Relaxed structures from a DFT study of the etch step (*N)2(*NH)Si(OH) + H2O(g) → (*N)2Si(OH)2···*NH2 (H2O adding across the Si-N back bond (to *NH)) on β-Si3N4(0001) with 6.0 NH2 and 6.0 NH per nm²

They can include metastable forms, forms that only their symmetry keeps from distorting, and reference structures, such as a clean host or a free molecule. Many lattices were held, and may come from another functional. Learned potentials proposed many of the starting structures, and made any amorphous part.

A slab (46 H, 68 N, 2 O and 45 Si atoms), relaxed in r2SCAN+rVV10 with the first 60 atoms held:
161
Lattice="13.1581 0 0 -6.5791 11.3953 0 0 0 25" pbc="T T F"
H 10.907 0.976 6
H 6.859 1.361 6
H 1.971 1.461 6
H 4.328 4.775 6
H 0.28 5.159 6
H 8.55 5.26 6
H -2.251 8.573 6
H 6.859 8.958 6
H 1.971 9.058 6
H 4.546 1.866 6.36
H -0.657 2.727 6.36
H 9.269 3.005 6.359
H -2.033 5.664 6.36
H 5.922 6.525 6.36
H 2.689 6.803 6.359
H 4.546 9.463 6.36
H -0.657 10.323 6.36
H -3.89 10.602 6.359
N 8.772 0 7.197
Si 10.487 0.212 7.197
Si 7.731 1.379 7.197
Si 1.52 2.207 7.197
N -0.203 2.392 7.197
N 4.609 2.426 7.197
N 8.752 2.779 7.197
N 2.193 3.798 7.197
Si 3.908 4.011 7.197
Si 1.152 5.177 7.197
Si 8.099 6.006 7.197
N -1.97 6.225 7.197
N 6.376 6.191 7.197
N 2.173 6.577 7.197
N -4.386 7.597 7.197
Si -2.672 7.809 7.197
Si 7.731 8.975 7.197
Si 1.52 9.804 7.197
N -0.203 9.989 7.197
N 4.609 10.023 7.197
N -4.406 10.375 7.197
N 4.386 0 8.649
N 10.985 1.02 8.649
N 1.97 1.372 8.649
N 6.783 1.406 8.649
Si 5.059 1.591 8.649
Si -1.152 2.42 8.649
Si 9.251 3.586 8.649
N -2.193 3.799 8.649
N 4.406 4.818 8.649
N 0.203 5.205 8.649
N 8.549 5.171 8.649
Si -1.52 5.389 8.649
Si 5.427 6.218 8.649
Si 2.672 7.384 8.649
N 4.386 7.597 8.649
N -2.173 8.617 8.649
N 1.97 8.969 8.649
N 6.782 9.003 8.649
Si 5.059 9.188 8.649
Si -1.152 10.017 8.649
Si -3.908 11.183 8.649
Si 10.5 0.19 10.1
Si 7.748 1.373 10.091
N -0.221 2.402 10.082
N 4.625 2.421 10.087
N 8.758 2.785 10.088
N 2.191 3.776 10.14
Si 3.907 4 10.1
Si 1.163 5.168 10.1
Si 8.079 6.015 10.097
N -1.949 6.223 10.092
N 6.357 6.194 10.094
N 2.172 6.583 10.091
N -4.384 7.601 10.13
Si -2.663 7.805 10.101
Si 7.744 8.998 10.103
Si 1.505 9.796 10.103
N -0.218 9.99 10.094
N 4.627 10.008 10.096
N -4.391 10.397 10.103
N 2.206 11.383 10.126
Si 1.507 2.178 10.161
N 6.819 1.387 11.538
Si 5.106 1.613 11.547
Si -1.22 2.436 11.47
Si 9.219 3.613 11.539
N 4.368 4.831 11.541
Si -1.495 5.393 11.545
N 4.391 0.027 11.646
N 11.003 0.994 11.567
N 10.934 3.82 11.604
N 0.222 5.168 11.56
N 8.513 5.18 11.551
Si 5.403 6.205 11.551
Si 2.663 7.384 11.556
N 4.38 7.599 11.644
N -2.165 8.605 11.556
N 1.945 8.959 11.557
N 6.801 9.018 11.559
Si 5.082 9.175 11.552
Si -1.167 10.024 11.554
Si -3.915 11.216 11.579
N 1.866 1.345 11.655
N -0.238 2.52 12.908
N 4.745 2.55 12.911
N 8.75 2.723 12.921
N -2.014 6.243 12.932
N 6.408 6.216 12.933
N 2.178 6.489 12.934
N -0.161 10.02 12.939
N 4.577 10.038 12.934
Si 10.47 0.195 13.029
Si 7.724 1.356 13.01
Si 3.909 4.021 13.014
Si 1.184 5.106 13.019
Si 8.098 6.005 13.015
Si -2.68 7.812 13.008
Si 7.725 8.948 13.023
Si 1.532 9.797 13.017
N -4.359 10.283 12.958
N 2.202 3.721 13.229
N 8.774 7.583 13.182
N 2.192 11.389 13.168
Si 1.597 2.073 13.328
H -0.395 3.428 13.385
H -3.54 10.08 13.541
H -0.752 1.933 13.571
H 4.316 1.897 13.586
H 9.457 2.796 13.646
H -2.441 5.607 13.606
H 2.938 6.45 13.617
H 6.06 6.881 13.625
H 4.169 9.404 13.622
H -0.491 10.713 13.612
O 2.924 1.279 14.128
H 2.705 0.338 14.174
N 6.76 1.278 14.436
N 0.129 5.015 14.379
N 4.302 4.955 14.421
N 8.652 5.16 14.425
N -2.24 8.721 14.412
N 6.719 8.873 14.426
N 2.102 8.963 14.414
N 10.975 0.997 14.469
H -1.261 8.948 14.527
H 6.085 2.004 14.625
H 8.251 4.244 14.583
H 5.281 5.14 14.592
H -0.539 5.75 14.556
H 1.801 8.009 14.558
H 6.069 9.636 14.561
O 0.717 1.679 14.807
H 11.892 0.881 14.892
H 10.278 1.207 15.166
H 0.491 4.58 15.216
H 7.214 0.936 15.271
H 3.838 4.626 15.258
H 8.599 5.72 15.267
H -2.656 8.399 15.276
H 7.235 8.69 15.278
H 2.102 9.495 15.274
H 1.368 1.39 15.453

A slab (46 H, 68 N, 2 O and 45 Si atoms), relaxed in r2SCAN+rVV10 with the first 60 atoms held:
161
Lattice="13.1581 0 0 -6.5791 11.3953 0 0 0 25" pbc="T T F"
H 10.907 0.976 6
H 6.859 1.361 6
H 1.971 1.461 6
H 4.328 4.775 6
H 0.28 5.159 6
H 8.55 5.26 6
H -2.251 8.573 6
H 6.859 8.958 6
H 1.971 9.058 6
H 4.546 1.866 6.36
H -0.657 2.727 6.36
H 9.269 3.005 6.359
H -2.033 5.664 6.36
H 5.922 6.525 6.36
H 2.689 6.803 6.359
H 4.546 9.463 6.36
H -0.657 10.323 6.36
H -3.89 10.602 6.359
N 8.772 0 7.197
Si 10.487 0.212 7.197
Si 7.731 1.379 7.197
Si 1.52 2.207 7.197
N -0.203 2.392 7.197
N 4.609 2.426 7.197
N 8.752 2.779 7.197
N 2.193 3.798 7.197
Si 3.908 4.011 7.197
Si 1.152 5.177 7.197
Si 8.099 6.006 7.197
N -1.97 6.225 7.197
N 6.376 6.191 7.197
N 2.173 6.577 7.197
N -4.386 7.597 7.197
Si -2.672 7.809 7.197
Si 7.731 8.975 7.197
Si 1.52 9.804 7.197
N -0.203 9.989 7.197
N 4.609 10.023 7.197
N -4.406 10.375 7.197
N 4.386 0 8.649
N 10.985 1.02 8.649
N 1.97 1.372 8.649
N 6.783 1.406 8.649
Si 5.059 1.591 8.649
Si -1.152 2.42 8.649
Si 9.251 3.586 8.649
N -2.193 3.799 8.649
N 4.406 4.818 8.649
N 0.203 5.205 8.649
N 8.549 5.171 8.649
Si -1.52 5.389 8.649
Si 5.427 6.218 8.649
Si 2.672 7.384 8.649
N 4.386 7.597 8.649
N -2.173 8.617 8.649
N 1.97 8.969 8.649
N 6.782 9.003 8.649
Si 5.059 9.188 8.649
Si -1.152 10.017 8.649
Si -3.908 11.183 8.649
Si 10.493 0.189 10.093
Si 7.742 1.373 10.092
N -0.214 2.396 10.084
N 4.626 2.421 10.088
N 8.764 2.779 10.091
N 2.195 3.787 10.127
Si 3.91 4 10.097
Si 1.164 5.171 10.096
Si 8.084 6.015 10.096
N -1.953 6.219 10.093
N 6.361 6.192 10.091
N 2.169 6.588 10.093
N -4.383 7.601 10.129
Si -2.664 7.804 10.104
Si 7.743 8.997 10.102
Si 1.497 9.797 10.102
N -0.224 9.989 10.098
N 4.624 10.009 10.097
N -4.406 10.406 10.106
N 2.2 11.383 10.122
Si 1.521 2.186 10.161
N 6.811 1.383 11.54
Si 5.094 1.603 11.548
Si -1.203 2.42 11.477
Si 9.235 3.605 11.538
N 4.381 4.833 11.533
N 8.529 5.174 11.547
Si -1.497 5.395 11.547
Si 5.409 6.21 11.545
N 6.788 8.976 11.548
N 4.378 0.023 11.645
N 10.992 0.996 11.558
N 10.954 3.81 11.623
N 0.219 5.17 11.557
Si 2.66 7.392 11.555
N 4.376 7.598 11.648
N -2.169 8.601 11.559
N 1.942 8.965 11.557
Si 5.079 9.172 11.551
Si -1.183 10.022 11.558
Si -3.935 11.226 11.591
N 1.909 1.389 11.655
N -0.218 2.439 12.934
N 4.726 2.541 12.917
N 8.751 2.713 12.912
N 6.41 6.195 12.931
N -2.014 6.25 12.931
N 2.168 6.514 12.941
N -0.174 10.01 12.942
N 4.571 10.038 12.941
N -4.437 10.269 12.91
Si 10.451 0.192 13.004
Si 7.715 1.356 13.011
Si 3.92 4.034 13
Si 1.184 5.124 13.003
Si 8.1 5.99 13.01
Si -2.688 7.829 13.023
Si 7.716 8.92 13.012
Si 1.516 9.795 13.015
N 2.219 3.764 13.181
N 8.773 7.562 13.187
N 2.179 11.386 13.157
Si 1.629 2.127 13.344
H -0.407 3.336 13.417
H -0.744 1.794 13.566
H 4.296 1.898 13.595
H -2.412 5.61 13.617
H 2.939 6.456 13.611
H 6.073 6.867 13.623
H 4.126 9.399 13.603
H -0.526 10.669 13.636
H 9.248 3.017 13.74
H -3.846 10.448 13.713
O 2.859 1.164 14.051
N 11.086 0.968 14.43
N 6.772 1.307 14.449
N 0.13 5.015 14.383
N 4.302 4.958 14.418
N 8.615 5.132 14.44
N -2.236 8.689 14.446
N 6.712 8.823 14.421
N 2.103 8.978 14.418
H -0.519 5.781 14.508
H 6.039 9.565 14.549
H 6.086 2.025 14.628
H 5.276 5.153 14.603
H 1.81 8.021 14.564
H -1.256 8.88 14.597
H 8.051 4.326 14.685
H 11.692 0.409 15.017
H 2.617 1.078 14.98
H 10.477 1.536 15.003
O 0.986 2.046 15.004
H 0.198 2.56 15.191
H 3.828 4.622 15.247
H 0.628 4.803 15.24
H 8.669 5.752 15.24
H 7.22 0.961 15.284
H -2.7 8.398 15.295
H 7.225 8.647 15.276
H 2.075 9.516 15.274

A slab (46 H, 68 N, 2 O and 45 Si atoms), relaxed in r2SCAN+rVV10 with the first 60 atoms held:
161
Lattice="13.1581 0 0 -6.5791 11.3953 0 0 0 25" pbc="T T F"
H 10.907 0.976 6
H 6.859 1.361 6
H 1.971 1.461 6
H 4.328 4.775 6
H 0.28 5.159 6
H 8.55 5.26 6
H -2.251 8.573 6
H 6.859 8.958 6
H 1.971 9.058 6
H 4.546 1.866 6.36
H -0.657 2.727 6.36
H 9.268 3.005 6.359
H -2.033 5.664 6.36
H 5.922 6.525 6.36
H 2.69 6.803 6.359
H 4.546 9.463 6.36
H -0.657 10.323 6.36
H -3.89 10.602 6.359
N 8.772 0 7.197
Si 10.487 0.212 7.197
Si 7.731 1.378 7.197
Si 1.52 2.207 7.197
N -0.203 2.392 7.197
N 4.609 2.426 7.197
N 8.752 2.779 7.197
N 2.193 3.798 7.197
Si 3.908 4.011 7.197
Si 1.152 5.177 7.197
Si 8.099 6.006 7.197
N -1.97 6.225 7.197
N 6.376 6.19 7.197
N 2.173 6.577 7.197
N -4.386 7.597 7.197
Si -2.672 7.809 7.197
Si 7.731 8.975 7.197
Si 1.52 9.804 7.197
N -0.203 9.989 7.197
N 4.609 10.023 7.197
N -4.406 10.375 7.197
N 4.386 0 8.649
N 10.985 1.02 8.649
N 1.97 1.372 8.649
N 6.782 1.406 8.649
Si 5.059 1.591 8.649
Si -1.152 2.42 8.649
Si 9.251 3.586 8.649
N -2.193 3.798 8.649
N 4.406 4.818 8.649
N 0.203 5.205 8.649
N 8.549 5.171 8.649
Si -1.52 5.39 8.649
Si 5.427 6.218 8.649
Si 2.672 7.384 8.649
N 4.386 7.597 8.649
N -2.173 8.617 8.649
N 1.97 8.969 8.649
N 6.782 9.003 8.649
Si 5.059 9.188 8.649
Si -1.152 10.017 8.649
Si -3.908 11.183 8.649
Si 10.506 0.197 10.11
Si 7.741 1.378 10.097
Si 1.516 2.19 10.147
N -0.22 2.404 10.106
N 4.619 2.413 10.089
N 8.755 2.784 10.088
N 2.189 3.785 10.119
Si 3.906 3.996 10.098
Si 1.161 5.176 10.096
Si 8.074 6.008 10.1
N -1.967 6.222 10.083
N 6.352 6.182 10.099
N 2.176 6.585 10.088
N 8.769 7.596 10.132
Si -2.67 7.804 10.098
Si 7.741 8.99 10.099
Si 1.509 9.8 10.104
N -0.215 9.989 10.093
N 4.63 10.01 10.099
N -4.39 10.384 10.093
N 2.207 11.391 10.137
N 6.805 1.404 11.548
Si -1.214 2.449 11.509
Si 9.216 3.608 11.54
N 0.203 5.205 11.543
Si -1.51 5.402 11.534
Si 2.671 7.389 11.549
N 4.389 0.004 11.639
N 11.017 1 11.584
N 1.904 1.346 11.619
Si 5.084 1.594 11.55
N 10.927 3.826 11.597
N 4.37 4.8 11.554
N 8.505 5.171 11.553
Si 5.397 6.181 11.56
N 4.388 7.587 11.638
N -2.163 8.593 11.556
N 1.95 8.962 11.555
N 6.803 9.012 11.557
Si 5.082 9.167 11.553
Si -1.163 10.007 11.553
Si -3.909 11.198 11.558
N 4.62 2.478 12.918
N 8.756 2.716 12.923
N -2.018 6.238 12.929
N 6.402 6.197 12.945
N 2.189 6.5 12.923
N -0.16 10.014 12.937
N 4.549 10.016 12.931
N -4.34 10.253 12.931
Si 10.477 0.188 13.034
Si 7.723 1.354 13.014
N -0.296 2.647 13.023
Si 3.819 3.981 13
Si 1.171 5.136 12.991
Si 8.094 5.984 13.023
Si -2.679 7.807 13.012
Si 7.737 8.914 13.009
Si 1.534 9.795 13.017
N 2.11 3.713 13.121
Si 1.47 2.003 13.241
N 8.778 7.559 13.184
N 2.192 11.389 13.176
H -0.427 3.603 13.387
H 4.205 1.861 13.62
H 9.466 2.779 13.647
H -2.431 5.601 13.61
H 2.947 6.434 13.606
H 6.054 6.86 13.639
H 4.116 9.379 13.602
H -3.564 10.172 13.591
H -0.492 10.704 13.613
H -0.871 2.11 13.692
H -5.499 11.259 13.779
O 0.541 0.668 13.905
N 6.734 1.293 14.424
N 4.233 4.897 14.416
N 0.144 5.119 14.389
N 8.653 5.147 14.433
N -2.233 8.703 14.423
N 6.73 8.879 14.408
N 2.098 8.958 14.415
N 10.994 1 14.475
O 2.627 1.707 14.492
H -0.477 5.901 14.543
H 1.813 7.997 14.541
H -1.252 8.923 14.537
H 6.057 9.628 14.507
H 6.045 2.019 14.566
H 8.258 4.231 14.603
H 5.22 5.074 14.557
H 11.917 0.713 14.8
H 2.357 0.93 14.987
H 10.324 1.029 15.23
H 0.593 4.806 15.239
H 7.19 1.017 15.282
H 3.817 4.505 15.253
H 8.609 5.713 15.271
H -2.642 8.365 15.284
H 7.225 8.715 15.276
H 2.069 9.48 15.28
